Relaxed structures from a DFT study of a vacancy of O in SnO2 (P42/mnm)

They can include metastable forms and reference structures, such as a clean host or a free molecule. Learned potentials proposed many of the starting structures, and made any amorphous part.

A periodic cell (O79Sn40, charge +2), relaxed in HSE06:
119
Lattice="9.5091 -4.7546 -6.3757 -4.7546 -9.5091 6.3757 -9.5091 4.7546 -6.3757" pbc="T T T"
O 0.927 -0.898 -11.157
O 1.425 -3.277 -9.561
O -1.47 -1.439 -9.557
Sn -0.001 0.001 -9.561
O -3.283 1.464 -9.554
O -3.771 -5.731 -8.08
O 3.814 -3.846 -7.986
Sn -2.409 -2.352 -7.971
Sn 2.372 -2.375 -7.972
O -3.859 -0.916 -7.964
O 0.923 -0.912 -7.972
O -5.695 0.908 -7.953
O -0.973 -3.825 -7.932
Sn -4.62 -4.889 -6.531
O -3.315 -8.012 -6.373
O -1.493 -6.19 -6.373
O 3.295 -6.214 -6.388
Sn 0.005 -4.76 -6.376
Sn 4.739 -4.738 -6.38
O 1.45 -3.306 -6.381
O 6.226 -3.291 -6.385
O -1.481 -1.458 -6.381
Sn -4.748 0.009 -6.366
Sn 0.003 -0.005 -6.375
O -8.084 1.478 -6.377
O -3.298 1.46 -6.373
O -3.383 -3.295 -6.349
O -6.176 -1.527 -6.319
O -5.664 -8.57 -4.782
O -0.895 -8.595 -4.782
O 3.824 -8.572 -4.782
Sn -7.126 -7.151 -4.781
Sn -2.343 -7.162 -4.782
Sn 2.37 -7.123 -4.782
Sn 7.103 -7.092 -4.782
O 0.906 -5.69 -4.782
O -3.917 -5.585 -4.782
O 5.659 -5.649 -4.782
O -0.94 -3.845 -4.782
O 3.825 -3.826 -4.782
Sn -2.37 -2.376 -4.782
Sn 2.363 -2.381 -4.782
Sn -7.326 -2.187 -4.782
O -3.824 -0.918 -4.782
O 0.897 -0.947 -4.782
O -8.679 -0.803 -4.782
O -5.712 0.896 -4.782
Sn -7.142 2.386 -4.782
O -1.449 -10.967 -3.189
Sn 0.028 -9.535 -3.19
Sn 4.751 -9.501 -3.228
O 1.472 -8.062 -3.175
O -3.315 -8.012 -3.191
O 6.191 -8.037 -3.184
O -1.493 -6.19 -3.191
O 3.295 -6.214 -3.175
O -6.195 -6.148 -3.21
Sn -9.496 -4.788 -3.198
Sn 0.005 -4.76 -3.187
Sn 4.739 -4.738 -3.183
O -7.972 -3.345 -3.246
O -3.383 -3.295 -3.214
O 1.45 -3.306 -3.182
O -10.94 -1.467 -3.195
O -6.176 -1.527 -3.244
O -1.481 -1.458 -3.182
Sn -4.748 0.009 -3.198
Sn 0.003 -0.005 -3.188
Sn -9.584 0.074 -3.163
O -3.298 1.46 -3.19
Sn -4.619 -4.889 -3.032
Sn 2.386 -11.886 -1.601
O 0.946 -10.432 -1.583
O -5.661 -8.566 -1.594
O -0.868 -8.598 -1.59
O 3.86 -8.618 -1.583
Sn -2.322 -7.186 -1.572
Sn -7.123 -7.131 -1.586
Sn 2.387 -7.142 -1.584
O -8.563 -5.678 -1.604
O 0.909 -5.68 -1.563
O -5.649 -3.863 -1.605
O -10.377 -3.843 -1.598
O -0.973 -3.825 -1.631
Sn -11.831 -2.431 -1.615
Sn -7.122 -2.387 -1.603
Sn -2.409 -2.351 -1.593
Sn 2.372 -2.375 -1.591
O -8.6 -0.926 -1.624
O -3.859 -0.916 -1.599
O 0.923 -0.912 -1.591
O -3.771 -5.731 -1.483
O -1.457 -10.972 0.001
O 3.314 -10.902 0.023
Sn 0.013 -9.543 0.011
O -3.26 -8.093 0.011
O -10.958 -6.212 0.001
O -6.202 -6.206 0.001
O -1.431 -6.221 0.007
Sn -9.481 -4.78 0.002
Sn -4.758 -4.746 0.04
Sn -0.075 -4.68 -0.024
O -8.037 -3.307 -0.012
O -3.318 -3.282 -0.003
O -1.47 -1.438 -0.007
Sn -0.001 0.001 -0.002
O 1.536 -8.1 0.058
O 0.938 -10.46 1.594
O -5.666 -8.592 1.594
O -0.87 -8.579 1.594
Sn -7.117 -7.142 1.594
Sn -2.363 -7.142 1.594
O -8.566 -5.685 1.594
O -3.822 -5.681 1.594
O -0.977 -3.794 1.594
O -1.457 -10.972 3.187
O -3.26 -8.093 3.178
O -6.202 -6.206 3.187
O -5.661 -8.566 4.782

A periodic cell (O79Sn40, charge +1, net moment 1 μB), relaxed in HSE06:
119
Lattice="9.5091 -4.7546 -6.3757 -4.7546 -9.5091 6.3757 -9.5091 4.7546 -6.3757" pbc="T T T"
O 0.96 -0.867 -11.193
O 1.456 -3.272 -9.57
O -1.452 -1.458 -9.587
O -3.286 1.44 -9.576
O -0.925 -3.839 -7.97
O 3.836 -3.83 -7.97
Sn -2.37 -2.371 -7.97
Sn 2.39 -2.366 -7.97
O -3.826 -0.925 -7.974
O 0.926 -0.917 -7.976
O -5.671 0.917 -7.97
O -3.852 -5.717 -7.95
O -1.477 -6.226 -6.376
O 3.29 -6.208 -6.376
Sn 4.749 -4.76 -6.376
Sn -4.767 -4.736 -6.376
Sn 0.02 -4.733 -6.376
O -3.293 -3.304 -6.376
O 1.464 -3.286 -6.376
O 6.228 -3.322 -6.376
O -6.202 -1.465 -6.376
O -1.447 -1.458 -6.376
Sn -4.75 -0.011 -6.376
Sn 0.001 -0.002 -6.376
O -8.064 1.483 -6.376
O -3.303 1.45 -6.376
O -5.623 -8.555 -4.817
O -0.954 -8.597 -4.802
O 3.824 -8.595 -4.779
Sn 7.088 -7.176 -4.768
Sn -7.14 -7.123 -4.788
Sn 2.377 -7.131 -4.781
O -3.852 -5.717 -4.802
O 0.911 -5.677 -4.781
O 5.666 -5.694 -4.783
O -5.682 -3.839 -4.777
O -0.925 -3.839 -4.782
O 3.836 -3.83 -4.782
Sn -7.135 -2.373 -4.781
Sn -2.37 -2.371 -4.783
Sn 2.39 -2.365 -4.782
O -8.576 -0.904 -4.786
O -3.826 -0.925 -4.778
O 0.926 -0.917 -4.776
O -5.671 0.917 -4.782
Sn -7.111 2.378 -4.787
Sn -2.325 -7.079 -4.723
O -1.455 -10.955 -3.194
Sn -4.748 -9.504 -3.19
Sn -0.002 -9.505 -3.185
Sn 4.738 -9.524 -3.188
O 6.205 -8.079 -3.165
O -3.29 -8.045 -3.187
O 1.441 -8.045 -3.19
O -6.214 -6.224 -3.191
O -1.439 -6.189 -3.158
O 3.295 -6.21 -3.189
Sn -9.511 -4.751 -3.191
Sn -4.771 -4.769 -3.188
Sn 4.755 -4.76 -3.19
Sn 0.02 -4.732 -3.181
O -8.067 -3.29 -3.186
O -3.304 -3.325 -3.211
O 1.456 -3.272 -3.182
O -6.214 -1.455 -3.188
O -1.452 -1.458 -3.165
O -10.949 -1.435 -3.218
Sn -9.489 0.023 -3.195
Sn -4.754 -0.005 -3.186
O -3.287 1.44 -3.176
Sn -11.835 -2.325 -1.652
Sn 2.369 -11.878 -1.588
O 0.915 -10.43 -1.592
O -5.675 -8.592 -1.6
O -0.925 -8.581 -1.595
O 3.827 -8.594 -1.6
Sn -7.138 -7.145 -1.597
Sn -2.38 -7.129 -1.578
Sn 2.374 -7.128 -1.595
O -8.587 -5.675 -1.603
O -3.84 -5.683 -1.597
O 0.933 -5.659 -1.59
O -10.463 -3.843 -1.575
O -5.685 -3.84 -1.597
O -0.924 -3.827 -1.593
Sn -7.132 -2.377 -1.595
Sn -2.421 -2.421 -1.609
Sn 2.399 -2.376 -1.589
O -8.599 -0.923 -1.595
O -3.843 -0.939 -1.594
O 0.961 -0.867 -1.559
O -1.453 -10.954 0
O 3.289 -10.953 0
Sn 0 -9.499 0
O -3.305 -8.055 0
O 1.454 -8.047 0
O -10.944 -6.213 0
O -6.223 -6.221 0
O -1.454 -6.204 0
Sn -9.488 -4.765 0
Sn -4.777 -4.771 0
Sn 0.002 -4.747 0
O -8.061 -3.295 0
O -3.321 -3.327 0
O -1.513 -1.508 0
Sn -0.114 -0.115 -0.001
O 0.915 -10.43 1.592
O -5.675 -8.592 1.599
O -0.925 -8.581 1.595
Sn -7.138 -7.145 1.597
Sn -2.38 -7.129 1.578
O -8.587 -5.675 1.602
O -3.84 -5.683 1.597
O -0.924 -3.827 1.592
O -1.455 -10.955 3.193
Sn -4.748 -9.504 3.189
O -3.29 -8.045 3.186
O -6.213 -6.224 3.19
O -5.624 -8.555 4.815

A periodic cell (O79Sn40), relaxed in HSE06:
119
Lattice="9.5091 -4.7546 -6.3757 -4.7546 -9.5091 6.3757 -9.5091 4.7546 -6.3757" pbc="T T T"
O 0.925 -0.92 -11.158
O 1.487 -3.313 -9.58
O -1.463 -1.445 -9.561
Sn -0.001 -0.001 -9.564
O -3.298 1.458 -9.563
O -3.833 -5.674 -7.974
O -0.905 -3.853 -8.008
O 3.84 -3.833 -7.971
Sn -2.365 -2.394 -7.976
Sn 2.378 -2.383 -7.971
O -3.833 -0.932 -7.964
O 0.919 -0.93 -7.974
O -5.669 0.922 -7.97
O -3.3 -8.053 -6.376
O -1.46 -6.209 -6.377
O 3.304 -6.21 -6.376
Sn -4.751 -4.757 -6.376
Sn -0.005 -4.754 -6.384
Sn 4.759 -4.756 -6.379
O -3.292 -3.309 -6.378
O 1.453 -3.302 -6.379
O 6.211 -3.297 -6.377
O -1.452 -1.47 -6.379
O -6.24 -1.425 -6.367
Sn -4.743 0.005 -6.376
Sn -0.005 -0.01 -6.378
O -8.022 1.442 -6.36
O -3.292 1.458 -6.377
O -5.676 -8.586 -4.782
O -0.919 -8.587 -4.782
O 3.827 -8.584 -4.782
Sn -7.132 -7.133 -4.782
Sn -2.376 -7.133 -4.782
Sn 2.375 -7.123 -4.782
Sn 7.123 -7.122 -4.782
O -3.835 -5.676 -4.782
O 0.917 -5.674 -4.782
O 5.677 -5.67 -4.782
O -5.68 -3.821 -4.782
O -0.922 -3.836 -4.782
O 3.834 -3.835 -4.782
Sn -7.132 -2.377 -4.782
Sn -2.376 -2.385 -4.782
Sn 2.374 -2.387 -4.782
O -3.834 -0.932 -4.782
O 0.921 -0.927 -4.782
O -5.658 0.928 -4.782
Sn -7.11 2.395 -4.782
O -1.446 -10.959 -3.182
Sn 0.007 -9.506 -3.188
Sn 4.75 -9.503 -3.189
O -3.3 -8.053 -3.188
O 1.46 -8.055 -3.19
O 6.196 -8.047 -3.186
O -6.208 -6.208 -3.191
O -1.46 -6.209 -3.187
O 3.305 -6.211 -3.189
Sn -9.519 -4.76 -3.189
Sn -4.751 -4.757 -3.188
Sn -0.005 -4.754 -3.179
Sn 4.759 -4.756 -3.185
O -8.085 -3.267 -3.198
O -3.292 -3.309 -3.185
O 1.453 -3.302 -3.185
O -10.958 -1.486 -3.203
O -1.451 -1.47 -3.185
O -6.239 -1.425 -3.197
Sn -9.474 -0.039 -3.234
Sn -4.743 0.005 -3.188
Sn -0.005 -0.01 -3.186
O -3.292 1.458 -3.187
Sn 2.382 -11.884 -1.593
O 0.931 -10.422 -1.589
O -5.676 -8.588 -1.594
O -0.922 -8.59 -1.595
O 3.825 -8.584 -1.584
Sn -7.127 -7.13 -1.596
Sn -2.379 -7.134 -1.594
Sn 2.377 -7.129 -1.599
O -8.578 -5.667 -1.6
O -3.834 -5.674 -1.59
O 0.929 -5.687 -1.603
O -0.904 -3.854 -1.555
O -10.431 -3.835 -1.594
O -5.684 -3.83 -1.605
Sn -11.888 -2.38 -1.595
Sn -7.132 -2.375 -1.59
Sn -2.364 -2.394 -1.588
Sn 2.378 -2.383 -1.593
O -8.581 -0.931 -1.586
O -3.832 -0.932 -1.6
O 0.92 -0.93 -1.59
O -1.457 -10.973 0
O 3.301 -10.962 0.002
Sn -0.01 -9.515 0.001
O -3.31 -8.063 -0.005
O 1.424 -8.022 0.009
O -10.955 -6.204 -0.006
O -6.209 -6.206 -0.002
O -1.449 -6.241 0.014
Sn -9.503 -4.751 -0.001
Sn 0.038 -4.796 0.047
Sn -4.759 -4.749 0
O -8.049 -3.3 0.001
O -3.314 -3.292 -0.003
O -1.462 -1.445 -0.003
Sn -0.001 -0.001 0
O 0.928 -10.423 1.594
O -5.68 -8.595 1.594
O -0.934 -8.6 1.593
Sn -2.402 -7.15 1.593
Sn -7.126 -7.129 1.594
O -8.586 -5.678 1.593
O -3.84 -5.677 1.594
O -0.941 -3.816 1.594
O -1.457 -10.972 3.187
O -3.31 -8.063 3.192
O -6.209 -6.206 3.189
O -5.676 -8.588 4.781

A periodic cell (O79Sn40, charge +2), relaxed in DD-r2SCAN (24.3% exact exchange):
119
Lattice="9.4416 -4.7208 -6.343 -4.7208 -9.4416 6.343 -9.4416 4.7208 -6.343" pbc="T T T"
O 0.924 -0.895 -11.1
O 1.414 -3.256 -9.512
O -1.456 -1.427 -9.508
Sn 0 0 -9.512
O -3.262 1.449 -9.504
O -3.743 -5.692 -8.038
O -0.967 -3.798 -7.892
O 3.785 -3.82 -7.946
Sn 2.356 -2.359 -7.931
Sn -2.39 -2.336 -7.93
O -3.829 -0.913 -7.923
O 0.919 -0.908 -7.931
O -5.657 0.901 -7.911
Sn -4.587 -4.854 -6.496
O 3.274 -6.169 -6.355
O 6.18 -3.272 -6.353
O -3.293 -7.957 -6.34
O -1.48 -6.145 -6.341
Sn 0.006 -4.728 -6.344
Sn 4.705 -4.706 -6.348
O -3.359 -3.274 -6.315
O 1.438 -3.286 -6.349
O -6.128 -1.518 -6.287
O -1.466 -1.446 -6.349
Sn -4.714 0.007 -6.333
Sn 0.003 -0.006 -6.342
O -3.276 1.447 -6.34
O -8.028 1.465 -6.345
O -5.625 -8.508 -4.757
O -0.892 -8.531 -4.757
O 3.796 -8.511 -4.757
Sn -7.077 -7.103 -4.757
Sn -2.33 -7.108 -4.757
Sn 2.354 -7.074 -4.757
Sn 7.054 -7.043 -4.757
O 0.901 -5.653 -4.757
O -3.883 -5.551 -4.757
O 5.622 -5.612 -4.757
O -0.934 -3.817 -4.757
O 3.797 -3.799 -4.757
Sn -2.35 -2.357 -4.757
Sn 2.347 -2.366 -4.757
Sn -7.268 -2.178 -4.757
O -3.793 -0.913 -4.757
O 0.893 -0.943 -4.757
O -8.613 -0.802 -4.757
O -5.674 0.889 -4.757
Sn -7.091 2.368 -4.757
O -1.436 -10.889 -3.172
Sn 0.028 -9.467 -3.174
Sn 4.718 -9.435 -3.211
O -3.293 -7.957 -3.174
O 1.46 -8.008 -3.159
O 6.147 -7.983 -3.168
O 3.274 -6.169 -3.159
O -6.15 -6.103 -3.196
O -1.48 -6.145 -3.173
Sn -9.427 -4.755 -3.181
Sn 0.006 -4.728 -3.171
Sn 4.705 -4.706 -3.166
O -7.915 -3.327 -3.229
O -3.359 -3.274 -3.199
O 1.438 -3.286 -3.165
O -10.86 -1.455 -3.179
O -6.128 -1.517 -3.228
O -1.466 -1.446 -3.165
Sn -4.714 0.007 -3.181
Sn 0.003 -0.006 -3.172
O -3.276 1.447 -3.174
Sn -9.514 0.072 -3.148
Sn -4.587 -4.855 -3.018
Sn 2.369 -11.802 -1.593
O 0.942 -10.361 -1.576
O 3.832 -8.555 -1.575
O -5.621 -8.504 -1.586
O -0.863 -8.535 -1.581
Sn -7.073 -7.082 -1.578
Sn -2.305 -7.135 -1.564
Sn 2.372 -7.094 -1.577
O -8.5 -5.64 -1.595
O 0.907 -5.645 -1.554
O -10.304 -3.814 -1.59
O -5.61 -3.835 -1.596
O -0.967 -3.798 -1.623
Sn -11.747 -2.414 -1.607
Sn -7.07 -2.373 -1.594
Sn 2.356 -2.359 -1.583
Sn -2.39 -2.336 -1.585
O -8.535 -0.924 -1.617
O -3.829 -0.913 -1.591
O 0.919 -0.908 -1.583
O -3.743 -5.692 -1.476
O -1.444 -10.893 0.001
O 3.291 -10.824 0.025
Sn 0.015 -9.476 0.01
O -3.238 -8.038 0.011
O -10.877 -6.168 0.001
O -6.156 -6.161 0.001
O -1.419 -6.176 0.008
Sn -9.414 -4.746 0.003
Sn -4.723 -4.714 0.04
Sn -0.072 -4.649 -0.023
O -7.981 -3.287 -0.012
O -3.295 -3.262 -0.003
O -1.456 -1.428 -0.007
Sn 0 0 -0.002
O 1.526 -8.047 0.058
O 0.931 -10.39 1.586
O -5.627 -8.53 1.586
O -0.864 -8.516 1.586
Sn -7.066 -7.092 1.586
Sn -2.345 -7.093 1.586
O -8.503 -5.647 1.586
O -3.792 -5.644 1.586
O -0.97 -3.767 1.586
O -1.444 -10.893 3.171
O -3.238 -8.038 3.161
O -6.156 -6.161 3.171
O -5.621 -8.504 4.758

A periodic cell (O79Sn40, charge +1, net moment 1 μB), relaxed in DD-r2SCAN (24.3% exact exchange):
119
Lattice="9.4416 -4.7208 -6.343 -4.7208 -9.4416 6.343 -9.4416 4.7208 -6.343" pbc="T T T"
O 0.956 -0.863 -11.132
O 1.443 -3.251 -9.52
O -1.437 -1.443 -9.536
O -3.263 1.43 -9.526
O -3.82 -5.673 -7.908
O -0.919 -3.809 -7.928
O 3.809 -3.799 -7.929
Sn -2.352 -2.353 -7.928
Sn 2.373 -2.349 -7.929
O -3.796 -0.918 -7.932
O 0.922 -0.911 -7.934
O -5.631 0.914 -7.929
O -1.462 -6.178 -6.343
O 3.27 -6.161 -6.343
Sn -4.732 -4.7 -6.343
Sn 0.018 -4.701 -6.343
Sn 4.718 -4.724 -6.343
O -3.271 -3.28 -6.343
O 1.452 -3.264 -6.343
O 6.184 -3.297 -6.343
O -6.155 -1.451 -6.343
O -1.434 -1.444 -6.343
Sn -4.715 -0.008 -6.343
O -3.279 1.441 -6.343
O -8.007 1.471 -6.343
O -5.586 -8.491 -4.789
O -0.946 -8.533 -4.777
O 3.798 -8.529 -4.754
Sn -7.086 -7.071 -4.762
Sn 2.361 -7.079 -4.757
O -3.821 -5.674 -4.777
O 5.631 -5.652 -4.758
O 0.908 -5.637 -4.758
O -5.642 -3.808 -4.751
O -0.919 -3.809 -4.758
O 3.809 -3.799 -4.757
Sn -7.083 -2.355 -4.756
Sn -2.352 -2.353 -4.758
Sn 2.373 -2.349 -4.757
O -8.514 -0.901 -4.76
O -3.796 -0.918 -4.753
O 0.922 -0.911 -4.751
O -5.631 0.914 -4.757
Sn -7.061 2.362 -4.761
Sn 7.045 -7.118 -4.745
Sn -2.317 -7.037 -4.709
O -1.442 -10.875 -3.176
Sn 4.709 -9.453 -3.171
Sn -4.713 -9.436 -3.172
Sn -0.001 -9.436 -3.168
O -3.269 -7.989 -3.171
O 1.431 -7.988 -3.174
O 6.162 -8.019 -3.15
O -6.165 -6.175 -3.174
O 3.275 -6.162 -3.172
O -1.43 -6.146 -3.15
Sn -9.443 -4.716 -3.174
Sn -4.733 -4.732 -3.171
Sn 0.018 -4.701 -3.166
Sn 4.723 -4.724 -3.173
O -8.01 -3.268 -3.169
O -3.279 -3.299 -3.192
O 1.443 -3.251 -3.165
O -10.872 -1.425 -3.192
O -6.167 -1.441 -3.171
Sn -9.424 0.02 -3.177
Sn -4.719 -0.004 -3.169
O -3.263 1.43 -3.16
O -1.437 -1.444 -3.15
Sn 2.355 -11.791 -1.58
O 0.912 -10.356 -1.584
O -5.634 -8.527 -1.591
O -0.919 -8.517 -1.587
O 3.8 -8.528 -1.592
Sn -7.085 -7.091 -1.588
Sn -2.361 -7.076 -1.572
Sn 2.358 -7.076 -1.587
O -8.523 -5.635 -1.594
O -3.809 -5.642 -1.588
O 0.927 -5.621 -1.583
O -10.388 -3.812 -1.566
O -5.644 -3.808 -1.589
O -0.918 -3.799 -1.585
Sn -7.08 -2.358 -1.586
Sn -2.397 -2.397 -1.598
Sn 2.381 -2.359 -1.581
Sn -11.759 -2.316 -1.633
O -8.534 -0.917 -1.585
O -3.811 -0.931 -1.585
O 0.956 -0.863 -1.553
O -1.44 -10.874 0
O 3.269 -10.871 0
Sn -4.717 -9.442 0
Sn 0.001 -9.431 0
O -3.28 -7.997 0
O 1.444 -7.992 0
O -10.864 -6.167 0
O -6.175 -6.172 0
O -1.44 -6.157 0
Sn -9.419 -4.731 0
Sn -4.739 -4.734 0
Sn 0.003 -4.712 0
O -8.003 -3.273 0
O -3.295 -3.301 0
O -1.49 -1.487 0
Sn -0.095 -0.096 0
O 0.912 -10.356 1.585
O -5.634 -8.527 1.591
O -0.919 -8.517 1.587
Sn -7.085 -7.091 1.589
Sn -2.361 -7.076 1.573
O -8.523 -5.635 1.595
O -3.809 -5.641 1.589
O -0.918 -3.799 1.585
O -1.442 -10.875 3.177
Sn -4.713 -9.436 3.173
O -3.269 -7.989 3.171
O -6.165 -6.175 3.174
O -5.586 -8.491 4.789

A periodic cell (O79Sn40), relaxed in DD-r2SCAN (24.3% exact exchange):
119
Lattice="9.4416 -4.7208 -6.343 -4.7208 -9.4416 6.343 -9.4416 4.7208 -6.343" pbc="T T T"
O 0.92 -0.915 -11.1
O 1.471 -3.292 -9.529
O -1.448 -1.437 -9.514
Sn -0.002 0.001 -9.515
O -3.277 1.447 -9.513
O -0.898 -3.825 -7.969
O -3.809 -5.631 -7.927
O 3.811 -3.802 -7.928
Sn -2.346 -2.378 -7.936
Sn 2.36 -2.365 -7.93
O -3.801 -0.927 -7.925
O 0.915 -0.923 -7.933
O -5.631 0.919 -7.93
Sn -0.007 -4.717 -6.351
O -3.282 -7.994 -6.342
O -1.45 -6.16 -6.343
O 3.282 -6.163 -6.341
Sn -4.732 -4.708 -6.337
Sn 4.726 -4.722 -6.345
Sn 9.44 -4.72 -6.342
O -3.272 -3.283 -6.346
O 1.44 -3.279 -6.345
O 6.165 -3.274 -6.344
O -1.438 -1.457 -6.346
O -6.188 -1.415 -6.341
Sn -4.711 0.003 -6.345
Sn -0.005 -0.008 -6.345
O -7.97 1.428 -6.328
O -3.272 1.447 -6.344
O -5.639 -8.521 -4.757
O -0.921 -8.521 -4.757
O 3.799 -8.522 -4.757
Sn -7.084 -7.078 -4.757
Sn -2.366 -7.075 -4.757
Sn 2.358 -7.072 -4.757
Sn 7.077 -7.077 -4.757
O -3.815 -5.628 -4.757
O 0.912 -5.633 -4.757
O 5.641 -5.633 -4.757
O -5.663 -3.771 -4.757
O -0.919 -3.805 -4.757
O 3.806 -3.805 -4.757
Sn -2.361 -2.365 -4.757
Sn 2.358 -2.367 -4.757
Sn -7.126 -2.315 -4.757
O -3.802 -0.922 -4.757
O 0.917 -0.919 -4.757
O -5.624 0.921 -4.757
Sn -7.062 2.377 -4.757
O -1.438 -10.88 -3.166
Sn 0.001 -9.435 -3.171
Sn 4.718 -9.437 -3.171
O -3.282 -7.994 -3.172
O 1.445 -7.998 -3.175
O 6.155 -7.994 -3.172
O -6.167 -6.157 -3.174
O -1.45 -6.16 -3.171
O 3.282 -6.163 -3.173
Sn -9.452 -4.724 -3.171
Sn -4.732 -4.708 -3.177
Sn -0.007 -4.717 -3.162
Sn 4.726 -4.722 -3.169
O -8.028 -3.251 -3.173
O -3.272 -3.283 -3.168
O 1.44 -3.279 -3.169
O -10.879 -1.468 -3.185
O -1.438 -1.458 -3.168
O -6.188 -1.415 -3.173
Sn -9.398 -0.047 -3.218
Sn -4.711 0.003 -3.169
Sn -0.005 -0.008 -3.169
O -3.272 1.447 -3.17
Sn 2.363 -11.798 -1.584
O 0.922 -10.35 -1.583
O -5.639 -8.524 -1.586
O -0.923 -8.524 -1.587
O 3.796 -8.519 -1.581
Sn -7.079 -7.077 -1.587
Sn -2.366 -7.078 -1.587
Sn 2.361 -7.08 -1.592
O -8.52 -5.629 -1.588
O -3.809 -5.631 -1.588
O 0.923 -5.647 -1.594
O -10.365 -3.803 -1.584
O -5.646 -3.799 -1.59
Sn -11.808 -2.357 -1.584
Sn -7.081 -2.359 -1.58
Sn -2.346 -2.378 -1.578
Sn 2.36 -2.365 -1.585
O -8.518 -0.926 -1.576
O -3.8 -0.926 -1.589
O 0.915 -0.923 -1.581
O -0.898 -3.825 -1.545
O -1.447 -10.89 0
O 3.274 -10.878 0.002
Sn -0.01 -9.444 0
O -3.289 -8.003 -0.006
O 1.414 -7.972 0.002
O -10.879 -6.159 -0.005
O -6.165 -6.16 -0.001
O -1.438 -6.19 0.014
Sn 0.044 -4.768 0.047
Sn -9.44 -4.714 0
Sn -4.724 -4.717 0
O -7.997 -3.277 0.003
O -3.287 -3.273 0.001
O -1.447 -1.437 0
O 0.916 -10.352 1.586
O -5.643 -8.531 1.586
O -0.928 -8.532 1.586
Sn -7.079 -7.077 1.586
Sn -2.384 -7.098 1.586
O -8.527 -5.638 1.586
O -3.81 -5.64 1.586
O -0.925 -3.798 1.586
O -1.447 -10.889 3.172
O -3.289 -8.003 3.178
O -6.165 -6.16 3.172
O -5.639 -8.524 4.757

A periodic cell (O79Sn40, charge +2), relaxed in r2SCAN:
119
Lattice="9.5192 -4.7596 -6.4013 -4.7596 -9.5192 6.4013 -9.5192 4.7596 -6.4013" pbc="T T T"
O 0.931 -0.901 -11.202
O 1.427 -3.283 -9.6
O -1.469 -1.441 -9.595
Sn 0 0 -9.6
O -3.287 1.462 -9.591
O -3.776 -5.736 -8.108
O 3.816 -3.852 -8.019
O -0.974 -3.831 -7.965
Sn -2.409 -2.356 -8.003
Sn 2.375 -2.379 -8.004
O -3.86 -0.92 -7.996
O 0.926 -0.914 -8.004
O -5.703 0.907 -7.984
Sn -4.629 -4.889 -6.552
O -3.32 -8.022 -6.399
O -1.494 -6.195 -6.399
O 3.301 -6.22 -6.413
Sn 0.006 -4.767 -6.402
Sn 4.745 -4.744 -6.406
O -3.386 -3.297 -6.373
O 1.451 -3.312 -6.407
O 6.232 -3.298 -6.412
O -1.478 -1.459 -6.408
Sn -4.751 0.008 -6.391
Sn 0.003 -0.005 -6.401
O -8.092 1.477 -6.403
O -3.302 1.461 -6.399
O -6.175 -1.532 -6.346
O -5.67 -8.58 -4.801
O -0.898 -8.602 -4.801
O 3.829 -8.582 -4.801
Sn -7.136 -7.162 -4.801
Sn -2.35 -7.166 -4.801
Sn 2.374 -7.132 -4.801
Sn 7.113 -7.101 -4.801
O 0.908 -5.699 -4.801
O 5.668 -5.656 -4.801
O -3.914 -5.598 -4.801
O -0.94 -3.849 -4.801
O 3.829 -3.83 -4.801
Sn -2.368 -2.377 -4.801
Sn 2.366 -2.385 -4.801
Sn -7.322 -2.201 -4.801
O 0.899 -0.951 -4.801
O -3.822 -0.918 -4.801
O -8.681 -0.811 -4.801
O -5.719 0.895 -4.801
Sn -7.149 2.387 -4.801
O -7.978 -3.357 -3.257
O -6.175 -1.532 -3.256
O -1.449 -10.979 -3.201
Sn 0.027 -9.544 -3.203
Sn 4.758 -9.513 -3.24
O 1.473 -8.072 -3.189
O -3.32 -8.021 -3.203
O 6.199 -8.048 -3.198
O -6.204 -6.155 -3.225
O -1.494 -6.195 -3.203
O 3.301 -6.22 -3.189
Sn -9.506 -4.794 -3.211
Sn 0.006 -4.767 -3.2
Sn 4.745 -4.745 -3.195
O -3.386 -3.297 -3.228
O 1.451 -3.312 -3.194
O -10.95 -1.469 -3.208
O -1.479 -1.459 -3.194
Sn -4.752 0.008 -3.21
Sn 0.003 -0.005 -3.201
Sn -9.59 0.07 -3.177
O -3.302 1.461 -3.203
Sn -4.629 -4.89 -3.05
Sn 2.389 -11.898 -1.608
O 0.948 -10.445 -1.591
O -5.667 -8.574 -1.6
O -0.869 -8.605 -1.596
O 3.863 -8.625 -1.593
Sn -2.326 -7.192 -1.579
Sn 2.391 -7.151 -1.592
Sn -7.13 -7.139 -1.592
O -8.571 -5.685 -1.61
O 0.913 -5.69 -1.569
O -5.656 -3.866 -1.608
O -10.388 -3.845 -1.604
O -0.974 -3.831 -1.637
Sn -11.845 -2.432 -1.621
Sn -7.128 -2.392 -1.609
Sn -2.409 -2.356 -1.598
Sn 2.375 -2.379 -1.597
O -8.606 -0.931 -1.631
O -3.86 -0.92 -1.605
O 0.926 -0.915 -1.598
O -3.776 -5.736 -1.493
O -1.458 -10.984 0.001
O 3.315 -10.914 0.025
Sn 0.013 -9.554 0.01
O -3.264 -8.103 0.011
O -10.968 -6.219 0.001
O -6.207 -6.212 0.002
O -1.431 -6.229 0.008
Sn -9.492 -4.784 0.003
Sn -4.761 -4.753 0.04
Sn -0.071 -4.689 -0.023
O -8.046 -3.313 -0.011
O -3.32 -3.288 -0.002
O -1.469 -1.441 -0.006
Sn 0 0 -0.002
O 1.541 -8.116 0.057
O 0.935 -10.477 1.601
O -5.673 -8.601 1.6
O -0.871 -8.586 1.6
Sn -2.364 -7.151 1.601
Sn -7.124 -7.15 1.601
O -8.575 -5.692 1.601
O -3.824 -5.69 1.601
O -0.976 -3.8 1.6
O -1.458 -10.984 3.2
O -3.264 -8.103 3.19
O -6.207 -6.212 3.199
O -5.667 -8.574 4.801
